Relaxed structures: R-3m TlBiS2(01-12) on Fd-3m Ge(100)

1 cell of TlBiS2(01-12) on 2 of Ge(100), with [2-1-10] along [011]; the film is strained by +3.6% and −2.4% in the plane and −0.2% along its normal. The learned potential PET-MAD placed the film on the substrate, for up to three pairs of terminations. DFT then relaxed up to 6 Å on each side of the interface, with the rest of the substrate held and the rest of the film rigid, and the same atoms of each slab alone.

The strained slab of R-3m TlBiS2(01-12) alone (7 Bi, 14 S and 7 Tl atoms), relaxed in r2SCAN+rVV10:
28
Lattice="4.0008 0 0 0 8.0016 0 0 0 38.4" pbc="T T F"
S 3.99 5.556 7.599
Tl 3.989 0.021 8.928
Bi 1.989 4.482 9.021
S 1.989 6.53 10.695
S 3.99 3.239 10.818
Tl 1.991 1.468 12.371
Bi 3.991 5.337 12.473
S 1.99 4.303 14.094
S 3.991 7.697 14.197
Tl 3.991 2.567 15.834
Bi 1.993 6.567 15.833
S 3.99 5.431 17.466
S 1.99 0.823 17.569
Tl 1.991 3.695 19.206
Bi 3.993 7.695 19.204
S 1.99 6.558 20.838
S 3.991 1.951 20.941
Bi 1.993 0.822 22.576
Tl 3.991 4.823 22.577
S 3.99 7.686 24.209
S 1.99 3.079 24.312
Bi 3.993 2.048 25.942
Tl 1.995 5.9 26.031
S 3.99 4.165 27.575
S 1.992 0.857 27.719
Bi 1.997 2.912 29.377
Tl 4 7.341 29.555
S 3.994 1.886 30.832
